Relaxed point defects in IrPSb (Pbca)

Each is one defect in a periodic cell, named by the atoms that it adds and removes. Nearby atoms may have rearranged, and its site needn't be the most stable one. Unless it was free, the lattice is the bulk crystal's, which may come from another functional.

One interstitial Ir atom (Ir33P32Sb32, charge +3), loosely relaxed in r2SCAN+rVV10:
97
Lattice="0 0 -12.3594 11.504 0 -6.1797 0 -12.3486 -6.1797" pbc="T T T"
P 10.667 -11.508 -23.293
Ir 10.29 -9.341 -22.389
Ir 4.557 -12.258 -20.88
P 10.711 -10.364 -20.474
P 4.922 -10.118 -19.994
Ir 10.279 -12.29 -19.277
Ir 6.942 -9.171 -19.277
Ir 10.297 -6.045 -19.269
Sb 7.741 -11.627 -18.596
Sb 7.754 -5.421 -18.601
Sb 9.469 -2.362 -18.598
Sb 9.354 -8.362 -18.479
Ir 11.439 -9.937 -18.434
Ir 4.543 -9.338 -17.802
P 6.542 -8.39 -17.069
P 10.678 -5.279 -17.079
P 10.639 -11.589 -16.992
P 4.923 -11.483 -16.92
P 0.816 -8.388 -16.911
P 4.923 -5.303 -16.9
Ir 6.933 -6.25 -16.185
Ir 10.299 -3.167 -16.184
Ir 10.226 -9.322 -16.084
Sb 7.739 -9.991 -15.507
Sb 9.454 -6.856 -15.485
Sb 7.765 -3.81 -15.506
Sb 9.449 -0.761 -15.537
Sb 2.043 -11.659 -15.43
Sb 3.744 -8.51 -15.403
Sb 2.024 -5.427 -15.382
Sb 3.73 -2.355 -15.377
Ir 4.558 -12.252 -14.701
Ir 1.236 -9.188 -14.699
Ir 4.549 -6.08 -14.695
P 10.698 -10.123 -13.958
P 6.57 -7.019 -13.978
P 10.695 -3.944 -13.993
P 6.559 -0.866 -13.984
P 5.005 -10.106 -13.856
P 0.815 -7.009 -13.808
P 4.927 -3.946 -13.805
Ir 10.298 -12.27 -13.097
Ir 6.962 -9.163 -13.091
Ir 10.308 -6.072 -13.091
Ir 6.941 -2.995 -13.098
Sb 2.401 -10.138 -12.496
Sb 7.777 -11.615 -12.419
Sb 9.482 -8.508 -12.436
Sb 7.778 -5.434 -12.418
Sb 9.458 -2.384 -12.428
Sb 3.73 -6.875 -12.276
Sb 2.03 -3.805 -12.298
Sb 3.718 -0.728 -12.295
Ir 4.616 -9.319 -11.59
Ir 1.19 -6.237 -11.608
Ir 4.553 -3.164 -11.613
Ir 1.192 -0.081 -11.627
P 6.61 -8.367 -10.893
P 10.694 -5.301 -10.898
P 6.561 -2.221 -10.898
P 4.961 -11.475 -10.71
P 0.676 -8.283 -10.684
P 4.938 -5.293 -10.719
P 0.808 -2.227 -10.733
Ir 6.952 -6.247 -10.005
Ir 10.295 -3.161 -10.007
Ir 6.927 -0.084 -10.007
Sb 7.75 -9.985 -9.326
Sb 9.483 -6.883 -9.33
Sb 7.764 -3.811 -9.327
Sb 9.402 -0.793 -9.256
Sb 2.03 -11.605 -9.197
Sb 3.728 -8.519 -9.201
Sb 2.033 -5.428 -9.199
Sb 3.728 -2.359 -9.203
Ir 1.204 -9.162 -8.552
Ir 4.556 -6.077 -8.522
Ir 1.2 -2.991 -8.528
P 6.559 -7.027 -7.805
P 10.693 -3.931 -7.814
P 6.563 -0.856 -7.796
P 0.822 -7.02 -7.633
P 4.927 -3.944 -7.629
P 0.828 -0.889 -7.638
Ir 6.938 -2.991 -6.916
Sb 2.018 -9.984 -6.125
Sb 3.722 -6.887 -6.112
Sb 2.031 -3.816 -6.12
Sb 3.761 -0.737 -6.099
Ir 1.199 -6.253 -5.432
Ir 4.552 -3.169 -5.431
Ir 1.184 -0.087 -5.44
P 6.57 -2.224 -4.716
P 0.823 -2.231 -4.542
Ir 6.951 -0.085 -3.823
Ir 1.201 -2.983 -2.351
P 0.811 -0.852 -1.464

One interstitial Ir atom (Ir33P32Sb32, charge -1), loosely relaxed in r2SCAN+rVV10:
97
Lattice="0 0 -12.3594 11.504 0 -6.1797 0 -12.3486 -6.1797" pbc="T T T"
P 10.653 -11.513 -23.319
Ir 10.274 -9.336 -22.447
Ir 4.552 -12.253 -20.882
P 10.649 -10.426 -20.549
P 4.915 -10.11 -19.989
Ir 6.911 -9.16 -19.275
Ir 10.294 -6.033 -19.268
Sb 7.724 -11.612 -18.617
Sb 7.762 -5.405 -18.597
Sb 9.486 -2.354 -18.617
Ir 11.219 -9.935 -18.528
Sb 9.297 -8.331 -18.473
Ir 4.533 -9.34 -17.782
P 10.702 -11.598 -17.072
P 6.533 -8.394 -17.057
P 10.701 -5.299 -17.074
P 4.923 -11.483 -16.91
P 0.817 -8.389 -16.894
P 4.924 -5.31 -16.9
Ir 6.938 -6.242 -16.184
Ir 10.305 -3.179 -16.202
Ir 10.191 -9.336 -16.1
Sb 9.422 -0.782 -15.6
Sb 7.747 -9.998 -15.512
Sb 9.473 -6.89 -15.507
Sb 7.776 -3.81 -15.506
Sb 3.718 -8.534 -15.362
Sb 2.023 -5.43 -15.371
Sb 3.731 -2.346 -15.379
Sb 2.021 -11.649 -15.341
Ir 4.557 -12.255 -14.696
Ir 1.211 -9.163 -14.691
Ir 4.549 -6.085 -14.692
P 10.718 -10.109 -13.998
P 6.573 -7.022 -13.983
P 10.697 -3.945 -13.994
P 6.544 -0.859 -13.978
P 4.967 -10.118 -13.813
P 0.806 -7.017 -13.8
P 4.921 -3.941 -13.808
Ir 10.149 -0.016 -13.252
Ir 10.306 -12.273 -13.13
Ir 6.965 -9.16 -13.101
Ir 10.314 -6.078 -13.1
Ir 6.939 -3.006 -13.097
Sb 9.482 -8.516 -12.473
Sb 7.787 -11.61 -12.43
Sb 7.788 -5.438 -12.424
Sb 9.456 -2.375 -12.434
Sb 2.27 -10.02 -12.261
Sb 3.74 -6.878 -12.267
Sb 2.028 -3.802 -12.282
Sb 3.718 -0.719 -12.285
Ir 4.643 -9.316 -11.582
Ir 1.212 -6.238 -11.621
Ir 4.553 -3.162 -11.607
Ir 1.191 -0.081 -11.593
P 6.626 -8.369 -10.894
P 10.698 -5.301 -10.905
P 6.568 -2.219 -10.901
P 0.834 -8.436 -10.796
P 4.964 -11.47 -10.711
P 4.946 -5.292 -10.712
P 0.817 -2.223 -10.71
Ir 6.968 -6.241 -10.005
Ir 10.303 -3.167 -10.014
Ir 6.925 -0.084 -10.009
Sb 7.75 -9.985 -9.317
Sb 9.496 -6.895 -9.335
Sb 7.782 -3.801 -9.332
Sb 9.431 -0.762 -9.323
Sb 2.053 -11.576 -9.167
Sb 3.742 -8.502 -9.182
Sb 2.033 -5.433 -9.199
Sb 3.723 -2.345 -9.195
Ir 1.249 -9.161 -8.477
Ir 4.574 -6.066 -8.515
Ir 1.208 -2.997 -8.511
P 6.568 -7.012 -7.798
P 10.703 -3.927 -7.822
P 6.569 -0.847 -7.802
P 0.833 -7.032 -7.631
P 4.935 -3.927 -7.628
P 0.778 -0.874 -7.556
Ir 6.953 -2.981 -6.917
Sb 2.018 -9.989 -6.092
Sb 3.723 -6.894 -6.107
Sb 2.039 -3.807 -6.107
Sb 3.776 -0.728 -6.093
Ir 1.207 -6.248 -5.429
Ir 4.57 -3.168 -5.428
Ir 1.328 -0.111 -5.369
P 6.574 -2.221 -4.713
P 0.841 -2.212 -4.542
Ir 6.946 -0.083 -3.829
Ir 1.215 -2.985 -2.337
P 0.83 -0.842 -1.456

One interstitial Ir atom (Ir33P32Sb32, charge -3), loosely relaxed in r2SCAN+rVV10:
97
Lattice="0 0 -12.3594 11.504 0 -6.1797 0 -12.3486 -6.1797" pbc="T T T"
P 10.675 -11.503 -23.243
Ir 10.299 -9.357 -22.363
Ir 4.566 -12.242 -20.839
P 10.717 -10.116 -20.163
P 4.992 -10.044 -19.886
Ir 7.122 -9.047 -19.539
Ir 10.353 -12.287 -19.288
Ir 10.348 -6.076 -19.291
Sb 7.898 -11.627 -18.835
Sb 9.537 -8.51 -18.615
Sb 7.819 -5.438 -18.632
Sb 9.478 -2.361 -18.601
Ir 4.195 -9.27 -17.773
P 6.334 -8.163 -17.417
Ir 6.539 -10.35 -17.284
P 10.716 -11.488 -17.084
P 10.701 -5.332 -17.086
P 0.777 -8.386 -16.904
P 4.903 -5.303 -16.905
P 4.76 -11.495 -16.821
Ir 10.37 -9.348 -16.199
Ir 6.932 -6.246 -16.243
Ir 10.31 -3.193 -16.189
Sb 9.46 -6.939 -15.538
Sb 7.787 -3.84 -15.515
Sb 9.483 -0.758 -15.516
Sb 2.003 -11.614 -15.375
Sb 2.035 -5.433 -15.396
Sb 3.736 -2.334 -15.367
Sb 7.975 -10.133 -15.328
Sb 3.695 -8.518 -15.349
Ir 1.2 -9.166 -14.707
Ir 4.56 -6.084 -14.693
Ir 4.496 -12.285 -14.639
P 10.702 -10.13 -13.988
P 6.577 -7.067 -14.038
P 10.697 -3.957 -13.994
P 6.559 -0.89 -14.01
P 4.934 -10.129 -13.805
P 0.837 -7.026 -13.829
P 4.935 -3.945 -13.816
Ir 10.312 -12.279 -13.08
Ir 6.955 -9.187 -13.095
Ir 10.297 -6.096 -13.118
Ir 6.952 -3.012 -13.112
Sb 7.778 -5.462 -12.474
Sb 7.772 -11.654 -12.42
Sb 9.483 -8.535 -12.418
Sb 9.483 -2.369 -12.419
Sb 2.044 -9.997 -12.296
Sb 3.743 -6.909 -12.284
Sb 2.04 -3.821 -12.299
Sb 3.706 -0.721 -12.283
Ir 4.555 -9.347 -11.603
Ir 1.226 -6.26 -11.627
Ir 4.557 -3.173 -11.617
Ir 1.166 -0.111 -11.601
P 6.574 -8.389 -10.928
P 10.67 -5.323 -10.907
P 6.582 -2.228 -10.899
P 4.939 -11.481 -10.694
P 0.851 -8.401 -10.741
P 4.938 -5.306 -10.735
P 0.818 -2.253 -10.726
Ir 6.959 -6.233 -10.068
Ir 10.318 -3.18 -10.012
Ir 7.072 -0.299 -9.826
Sb 7.801 -10.004 -9.432
Sb 9.477 -6.91 -9.334
Sb 7.778 -3.822 -9.342
Sb 9.528 -0.752 -9.323
Sb 2.049 -11.6 -9.192
Sb 3.764 -8.556 -9.158
Sb 2.04 -5.453 -9.212
Sb 3.74 -2.362 -9.189
Ir 1.203 -9.168 -8.534
Ir 4.564 -6.074 -8.527
Ir 1.216 -3.018 -8.528
P 6.625 -6.982 -7.879
P 10.705 -3.933 -7.813
P 6.534 -0.909 -7.751
P 0.819 -7.034 -7.642
P 4.944 -3.952 -7.618
P 0.845 -0.877 -7.63
Ir 6.953 -3.027 -6.885
Sb 1.883 -10.006 -6.116
Sb 3.667 -6.871 -6.131
Sb 2.026 -3.813 -6.111
Sb 3.73 -0.726 -6.06
Ir 1.176 -6.238 -5.444
Ir 4.544 -3.175 -5.411
Ir 1.224 -0.096 -5.429
P 6.571 -2.246 -4.704
P 0.821 -2.228 -4.544
Ir 6.948 -0.107 -3.848
Ir 1.216 -2.992 -2.35
P 0.828 -0.854 -1.448

One interstitial Ir atom (Ir33P32Sb32, charge -2, atomic moments summing to 0.8 μB), loosely relaxed in r2SCAN+rVV10:
97
Lattice="0 0 -12.3594 11.504 0 -6.1797 0 -12.3486 -6.1797" pbc="T T T"
P 10.671 -11.501 -23.243
Ir 10.295 -9.355 -22.361
Ir 4.566 -12.24 -20.848
P 10.714 -10.114 -20.161
P 4.975 -10.04 -19.914
Ir 7.109 -9.077 -19.495
Ir 10.351 -12.283 -19.284
Ir 10.346 -6.077 -19.29
Sb 7.897 -11.617 -18.805
Sb 9.538 -8.511 -18.607
Sb 7.819 -5.442 -18.632
Sb 9.479 -2.364 -18.6
Ir 4.207 -9.273 -17.776
P 6.33 -8.16 -17.404
Ir 6.523 -10.347 -17.208
P 10.726 -11.486 -17.081
P 10.701 -5.328 -17.087
P 4.705 -11.505 -16.853
P 0.775 -8.385 -16.903
P 4.902 -5.299 -16.906
Ir 10.383 -9.345 -16.198
Ir 6.932 -6.249 -16.241
Ir 10.309 -3.19 -16.189
Sb 9.463 -6.934 -15.54
Sb 7.786 -3.832 -15.515
Sb 9.482 -0.755 -15.512
Sb 1.995 -11.615 -15.379
Sb 3.689 -8.512 -15.352
Sb 2.033 -5.433 -15.398
Sb 3.738 -2.336 -15.373
Sb 8.033 -10.147 -15.299
Ir 4.504 -12.285 -14.659
Ir 1.197 -9.166 -14.708
Ir 4.561 -6.082 -14.697
P 10.716 -10.129 -13.981
P 6.575 -7.062 -14.034
P 10.695 -3.958 -13.995
P 6.561 -0.878 -14.005
P 4.936 -10.126 -13.817
P 0.835 -7.027 -13.829
P 4.939 -3.943 -13.816
Ir 10.311 -12.279 -13.08
Ir 6.956 -9.181 -13.101
Ir 10.295 -6.096 -13.118
Ir 6.957 -3.004 -13.107
Sb 7.776 -5.46 -12.467
Sb 7.771 -11.655 -12.418
Sb 9.486 -8.533 -12.416
Sb 9.486 -2.368 -12.418
Sb 2.047 -9.996 -12.301
Sb 3.743 -6.905 -12.289
Sb 2.037 -3.822 -12.301
Sb 3.688 -0.74 -12.307
Ir 4.563 -9.345 -11.614
Ir 1.227 -6.259 -11.628
Ir 4.559 -3.173 -11.615
Ir 1.163 -0.11 -11.606
P 6.576 -8.389 -10.928
P 10.671 -5.322 -10.909
P 6.584 -2.246 -10.888
P 4.939 -11.478 -10.704
P 0.859 -8.396 -10.744
P 4.941 -5.308 -10.735
P 0.817 -2.251 -10.727
Ir 6.959 -6.241 -10.059
Ir 10.319 -3.183 -10.013
Ir 7.067 -0.295 -9.839
Sb 7.798 -10 -9.42
Sb 9.481 -6.909 -9.333
Sb 7.785 -3.832 -9.335
Sb 9.534 -0.757 -9.324
Sb 2.048 -11.6 -9.197
Sb 3.759 -8.547 -9.177
Sb 2.039 -5.451 -9.213
Sb 3.738 -2.366 -9.193
Ir 1.21 -9.166 -8.536
Ir 4.565 -6.078 -8.529
Ir 1.213 -3.017 -8.528
P 6.622 -6.997 -7.874
P 10.708 -3.936 -7.813
P 6.535 -0.914 -7.758
P 0.818 -7.032 -7.643
P 4.943 -3.954 -7.622
P 0.843 -0.878 -7.63
Ir 6.952 -3.028 -6.887
Sb 1.883 -10.003 -6.116
Sb 3.666 -6.867 -6.133
Sb 2.026 -3.813 -6.113
Sb 3.733 -0.724 -6.072
Ir 1.176 -6.239 -5.445
Ir 4.547 -3.172 -5.419
Ir 1.226 -0.095 -5.433
P 6.57 -2.242 -4.708
P 0.824 -2.228 -4.547
Ir 6.945 -0.103 -3.842
Ir 1.217 -2.993 -2.353
P 0.825 -0.856 -1.454

One interstitial Sb atom (Ir32P32Sb33, charge +1), loosely relaxed in r2SCAN+rVV10:
97
Lattice="0 0 -12.3594 11.504 0 -6.1797 0 -12.3486 -6.1797" pbc="T T T"
P 10.66 -11.502 -23.272
Ir 10.299 -9.375 -22.39
Ir 4.534 -12.28 -20.886
P 10.686 -10.142 -20.185
P 4.916 -10.142 -20.004
Ir 10.28 -12.265 -19.284
Ir 6.93 -9.199 -19.279
Ir 10.095 -6.012 -19.245
Sb 7.764 -11.635 -18.601
Sb 9.434 -8.524 -18.596
Sb 7.654 -5.445 -18.597
Ir 4.541 -9.373 -17.811
P 10.675 -11.494 -17.094
P 6.544 -8.421 -17.077
P 10.54 -5.271 -17.071
P 0.802 -8.467 -16.977
P 4.921 -11.509 -16.921
P 4.902 -5.323 -16.949
Ir 10.279 -9.368 -16.204
Ir 6.887 -6.278 -16.177
Ir 10.234 -3.162 -16.174
Sb 2 -5.254 -15.659
Sb 7.765 -10.012 -15.52
Sb 9.43 -6.925 -15.512
Sb 7.729 -3.83 -15.515
Sb 9.45 -0.732 -15.505
Sb 2.036 -11.696 -15.415
Sb 3.715 -8.577 -15.414
Sb 3.686 -2.339 -15.404
Ir 1.239 -9.333 -14.798
Ir 4.457 -6.063 -14.758
Ir 4.549 -12.291 -14.717
P 10.68 -10.137 -14.008
P 6.59 -7.061 -13.966
P 10.656 -3.958 -13.995
P 6.551 -0.868 -13.981
Sb 0.694 -7.079 -13.949
P 4.949 -10.165 -13.827
P 4.928 -3.894 -13.842
P 2.702 -5.922 -13.166
Ir 10.278 -12.266 -13.105
Ir 6.979 -9.236 -13.093
Ir 10.28 -6.103 -13.124
Ir 6.932 -3.005 -13.104
Sb 7.769 -11.655 -12.422
Sb 9.487 -8.55 -12.439
Sb 7.789 -5.444 -12.415
Sb 9.46 -2.361 -12.43
Sb 2.048 -9.997 -12.309
Sb 1.939 -3.729 -12.254
Sb 3.695 -0.735 -12.305
Sb 4.496 -7.024 -12.188
Ir 4.618 -9.453 -11.596
Ir 4.539 -3.164 -11.615
Ir 1.165 -0.094 -11.627
Ir 0.993 -6.196 -11.441
P 6.669 -8.484 -10.858
P 10.659 -5.335 -10.931
P 6.569 -2.229 -10.908
P 4.92 -11.56 -10.727
P 0.787 -8.401 -10.737
P 0.726 -2.159 -10.666
P 5.014 -5.2 -10.643
Ir 6.987 -6.271 -9.973
Ir 10.279 -3.176 -10.026
Ir 6.936 -0.1 -10.019
Sb 9.448 -6.921 -9.354
Sb 7.808 -10.053 -9.289
Sb 7.772 -3.815 -9.32
Sb 9.465 -0.735 -9.343
Sb 2.007 -11.628 -9.231
Sb 3.708 -8.564 -9.22
Sb 2.009 -5.433 -9.218
Sb 3.691 -2.369 -9.21
Ir 1.185 -9.203 -8.559
Ir 4.536 -6.109 -8.551
Ir 1.155 -2.995 -8.527
P 6.533 -7.068 -7.804
P 10.621 -3.916 -7.806
P 6.556 -0.873 -7.815
P 0.792 -7.055 -7.691
P 4.895 -3.961 -7.647
P 0.785 -0.867 -7.642
Ir 6.9 -3.007 -6.925
Sb 2.022 -10.029 -6.164
Sb 1.995 -3.825 -6.165
Sb 9.427 -2.342 -6.236
Sb 3.697 -6.941 -6.144
Sb 3.693 -0.747 -6.135
Ir 1.173 -6.308 -5.521
Ir 4.512 -3.183 -5.454
Ir 1.181 -0.092 -5.457
P 6.531 -2.241 -4.727
P 0.779 -2.223 -4.577
Ir 6.928 -0.113 -3.832
Ir 1.148 -2.95 -2.359
P 0.781 -0.843 -1.466

One interstitial Sb atom (Ir32P32Sb33, charge +3), loosely relaxed in r2SCAN+rVV10:
97
Lattice="0 0 -12.3594 11.504 0 -6.1797 0 -12.3486 -6.1797" pbc="T T T"
P 10.724 -11.467 -23.308
Ir 10.338 -9.332 -22.406
P 10.704 -10.07 -20.213
P 4.955 -10.096 -20.052
Ir 10.306 -12.27 -19.295
Ir 6.969 -9.158 -19.326
Ir 10.317 -6.072 -19.309
Sb 7.78 -11.607 -18.657
Sb 9.485 -8.508 -18.632
Sb 7.798 -5.433 -18.64
Ir 4.574 -9.334 -17.84
P 10.721 -11.465 -17.101
P 6.598 -8.386 -17.126
P 10.697 -5.3 -17.118
P 5.04 -11.495 -17.016
P 0.826 -8.362 -16.965
P 4.972 -5.291 -16.943
Ir 10.321 -9.333 -16.235
Ir 6.969 -6.248 -16.228
Ir 10.319 -3.152 -16.212
Sb 2.469 -11.162 -15.902
Sb 7.806 -9.974 -15.551
Sb 9.488 -6.9 -15.551
Sb 7.767 -3.799 -15.556
Sb 9.479 -0.708 -15.571
Sb 3.803 -8.446 -15.41
Sb 2.042 -5.421 -15.413
Sb 3.744 -2.331 -15.435
Ir 4.641 -12.239 -14.754
Ir 1.237 -9.101 -14.76
Ir 4.576 -6.051 -14.74
P 10.628 -4.008 -14.088
P 10.706 -10.096 -14.04
P 6.588 -7.022 -14.031
P 6.562 -0.85 -14.046
P 4.985 -10.1 -13.857
P 4.898 -3.93 -13.859
P 0.826 -7.003 -13.844
Ir 6.891 -2.996 -13.169
Ir 10.331 -12.235 -13.136
Ir 6.982 -9.151 -13.14
Ir 10.307 -6.069 -13.129
Sb 7.815 -11.591 -12.465
Sb 9.501 -8.517 -12.459
Sb 7.767 -5.451 -12.463
Sb 3.757 -0.724 -12.376
Sb 2.062 -9.929 -12.339
Sb 3.745 -6.873 -12.324
Sb 2.04 -3.801 -12.32
Sb 9.207 -2.375 -12.299
Ir 4.585 -9.319 -11.663
Ir 1.213 -6.232 -11.652
Ir 4.55 -3.155 -11.657
Ir 1.24 -0.046 -11.714
P 6.597 -8.373 -10.945
P 10.702 -5.301 -10.926
P 6.549 -2.225 -10.911
P 4.972 -11.442 -10.774
P 0.822 -8.369 -10.781
P 4.948 -5.292 -10.765
P 0.821 -2.197 -10.785
Ir 6.998 -0.077 -10.056
Ir 6.959 -6.242 -10.048
Ir 10.283 -3.165 -10.008
Sb 7.8 -9.964 -9.38
Sb 9.492 -6.891 -9.365
Sb 3.751 -8.502 -9.258
Sb 7.776 -3.817 -9.34
Sb 9.516 -0.711 -9.349
Sb 2.056 -11.588 -9.246
Sb 2.051 -5.438 -9.247
Sb 3.777 -2.338 -9.241
Ir 4.579 -12.233 -8.587
Ir 1.216 -9.137 -8.604
Ir 4.576 -6.066 -8.559
Ir 1.222 -3.006 -8.544
Sb 1.123 -0.357 -8.079
P 6.589 -7.019 -7.845
P 10.708 -3.935 -7.828
P 6.626 -0.847 -7.839
P 0.82 -7.011 -7.677
P 4.972 -3.933 -7.671
Ir 6.981 -2.982 -6.948
P 0.107 -2.032 -6.653
Sb 2.033 -9.916 -6.251
Sb 9.501 -2.332 -6.282
Sb 3.761 -6.887 -6.146
Sb 2.181 -3.888 -6.116
Sb 3.805 -0.698 -6.146
Ir 1.218 -6.244 -5.483
Ir 4.616 -3.152 -5.464
Ir 1.253 -0.04 -5.462
P 6.612 -2.19 -4.759
P 0.872 -2.269 -4.562
Ir 6.974 -0.057 -3.878
Ir 1.219 -3 -2.35
P 0.829 -0.846 -1.513

One interstitial Sb atom (Ir32P32Sb33, charge +5), loosely relaxed in r2SCAN+rVV10:
97
Lattice="0 0 -12.3594 11.504 0 -6.1797 0 -12.3486 -6.1797" pbc="T T T"
P 10.647 -11.519 -23.288
Ir 10.287 -9.393 -22.4
Ir 4.553 -12.27 -20.877
P 10.675 -10.176 -20.206
P 4.943 -10.154 -19.978
Ir 10.285 -12.28 -19.285
Ir 6.935 -9.192 -19.274
Ir 10.19 -6.017 -19.223
Sb 7.773 -11.635 -18.592
Sb 9.441 -8.556 -18.605
Sb 7.7 -5.449 -18.591
Sb 9.43 -2.352 -18.597
Ir 4.552 -9.373 -17.792
P 10.67 -11.498 -17.095
P 6.554 -8.419 -17.071
P 10.643 -5.309 -17.063
P 0.782 -8.501 -17.005
P 4.946 -11.488 -16.887
P 4.924 -5.338 -16.927
Ir 10.287 -9.351 -16.209
Ir 6.887 -6.278 -16.157
Ir 10.258 -3.183 -16.175
Sb 2.151 -5.136 -15.855
Sb 7.772 -10.012 -15.505
Sb 9.441 -6.926 -15.512
Sb 7.74 -3.827 -15.503
Sb 9.439 -0.74 -15.5
Sb 2.054 -11.731 -15.417
Sb 3.729 -8.592 -15.387
Sb 3.732 -2.318 -15.389
Ir 1.241 -9.367 -14.834
Ir 4.559 -12.294 -14.7
Ir 4.482 -6.083 -14.63
P 10.668 -10.137 -14.012
Sb 0.609 -7.174 -14.01
P 6.562 -7.073 -13.972
P 10.646 -3.97 -13.991
P 6.575 -0.867 -13.978
P 4.942 -10.169 -13.815
P 4.958 -3.894 -13.806
P 2.501 -5.688 -13.463
Ir 10.288 -12.275 -13.112
Ir 6.939 -9.208 -13.091
Ir 10.27 -6.109 -13.11
Ir 6.946 -3.006 -13.087
Sb 7.765 -11.647 -12.422
Sb 9.458 -8.557 -12.443
Sb 7.757 -5.46 -12.419
Sb 9.467 -2.368 -12.423
Sb 2.033 -10.039 -12.343
Sb 2.029 -3.542 -12.279
Sb 3.752 -0.696 -12.286
Sb 3.974 -7.027 -12.002
Ir 4.572 -9.438 -11.596
Ir 1.192 -6.235 -11.559
Ir 4.562 -3.148 -11.597
Ir 1.18 -0.14 -11.637
P 6.599 -8.452 -10.883
P 10.634 -5.337 -10.928
P 6.591 -2.223 -10.892
P 4.926 -11.543 -10.723
P 0.805 -8.419 -10.732
P 4.973 -5.217 -10.644
P 0.674 -2.125 -10.612
Ir 6.927 -6.275 -9.998
Ir 10.295 -3.192 -10.014
Ir 6.944 -0.1 -10.007
Sb 9.406 -6.934 -9.378
Sb 7.774 -10.031 -9.316
Sb 7.768 -3.821 -9.317
Sb 9.464 -0.74 -9.345
Sb 2.026 -11.622 -9.249
Sb 3.719 -8.588 -9.162
Sb 2.015 -5.448 -9.171
Sb 3.72 -2.373 -9.184
Ir 1.186 -9.197 -8.559
Ir 4.538 -6.11 -8.516
Ir 1.171 -3.01 -8.543
P 6.541 -7.064 -7.794
P 10.649 -3.902 -7.809
P 6.565 -0.882 -7.805
P 0.764 -7.068 -7.68
P 4.912 -3.971 -7.624
P 0.786 -0.876 -7.641
Ir 6.912 -3.016 -6.911
Sb 2.031 -10.051 -6.168
Sb 1.994 -3.793 -6.196
Sb 3.701 -6.958 -6.125
Sb 3.709 -0.747 -6.12
Ir 1.16 -6.329 -5.502
Ir 1.179 -0.099 -5.46
Ir 4.524 -3.197 -5.429
P 6.546 -2.24 -4.721
P 0.768 -2.216 -4.589
Ir 6.929 -0.109 -3.828
Ir 1.18 -2.937 -2.381
P 0.778 -0.824 -1.501

One interstitial Sb atom (Ir32P32Sb33, charge -1), loosely relaxed in r2SCAN+rVV10:
97
Lattice="0 0 -12.3594 11.504 0 -6.1797 0 -12.3486 -6.1797" pbc="T T T"
P 10.685 -11.524 -23.253
Ir 10.301 -9.359 -22.379
Ir 4.553 -12.23 -20.9
P 10.706 -10.062 -20.168
P 4.936 -10.095 -20.018
Ir 10.179 -12.232 -19.261
Ir 6.953 -9.156 -19.295
Ir 10.3 -6.074 -19.288
Sb 7.747 -11.599 -18.625
Sb 9.474 -8.51 -18.611
Sb 7.787 -5.431 -18.616
Ir 4.58 -9.325 -17.812
P 10.739 -11.473 -17.103
P 6.594 -8.391 -17.091
P 10.686 -5.307 -17.101
P 5.036 -11.485 -16.966
P 0.814 -8.379 -16.911
P 4.951 -5.295 -16.92
Ir 10.24 -3.181 -16.251
Ir 10.31 -9.333 -16.207
Ir 6.953 -6.249 -16.202
Sb 2.504 -11.22 -15.653
Sb 9.291 -0.758 -15.565
Sb 7.808 -9.979 -15.519
Sb 9.481 -6.898 -15.529
Sb 7.738 -3.803 -15.529
Sb 3.792 -8.449 -15.384
Sb 2.038 -5.422 -15.381
Sb 3.729 -2.325 -15.404
Ir 4.689 -12.231 -14.695
Ir 1.255 -9.078 -14.71
Ir 4.573 -6.049 -14.709
P 10.657 -3.954 -14.054
P 10.704 -10.107 -14.008
P 6.589 -7.009 -13.994
P 6.545 -0.848 -14.005
P 4.994 -10.09 -13.817
P 0.818 -6.999 -13.814
P 4.919 -3.916 -13.836
Ir 10.294 -12.253 -13.143
Ir 6.978 -9.142 -13.103
Ir 10.309 -6.068 -13.119
Ir 6.912 -2.993 -13.126
Sb 7.794 -11.592 -12.424
Sb 9.5 -8.521 -12.439
Sb 7.782 -5.427 -12.438
Sb 9.392 -2.388 -12.414
Sb 2.055 -9.987 -12.305
Sb 3.738 -6.878 -12.292
Sb 2.079 -3.841 -12.316
Sb 3.77 -0.723 -12.32
Ir 1.293 -0.083 -11.698
Ir 4.568 -9.312 -11.634
Ir 1.212 -6.244 -11.621
Ir 4.565 -3.154 -11.62
P 6.584 -8.374 -10.913
P 10.691 -5.305 -10.913
P 6.591 -2.22 -10.907
P 4.906 -11.455 -10.763
P 0.803 -2.305 -10.806
P 0.825 -8.392 -10.743
P 4.946 -5.289 -10.735
Ir 6.957 -6.241 -10.022
Ir 10.286 -3.171 -10.012
Ir 7.009 -0.078 -10.023
Sb 7.769 -9.979 -9.356
Sb 9.486 -6.906 -9.351
Sb 9.523 -0.707 -9.364
Sb 7.783 -3.807 -9.336
Sb 2.056 -11.576 -9.16
Sb 3.733 -8.503 -9.22
Sb 2.052 -5.425 -9.215
Sb 3.779 -2.307 -9.201
Sb 0.563 -0.419 -8.783
Ir 1.213 -9.134 -8.536
Ir 4.571 -6.068 -8.531
Ir 1.284 -2.993 -8.512
P 6.582 -7.018 -7.818
P 10.695 -3.934 -7.817
P 6.647 -0.852 -7.803
P 0.82 -7.007 -7.651
P 4.956 -3.928 -7.652
Ir 6.969 -2.989 -6.927
P 0.402 -1.677 -6.663
Sb 9.472 -2.335 -6.289
Sb 2.041 -9.963 -6.153
Sb 3.747 -0.701 -6.15
Sb 3.745 -6.893 -6.119
Sb 2.134 -3.868 -6.079
Ir 1.21 -6.251 -5.451
Ir 4.587 -3.16 -5.449
Ir 1.319 -0.034 -5.316
P 6.559 -2.197 -4.739
P 0.839 -2.268 -4.535
Ir 6.877 -0.06 -3.873
Ir 1.217 -3.01 -2.311
P 0.817 -0.848 -1.464
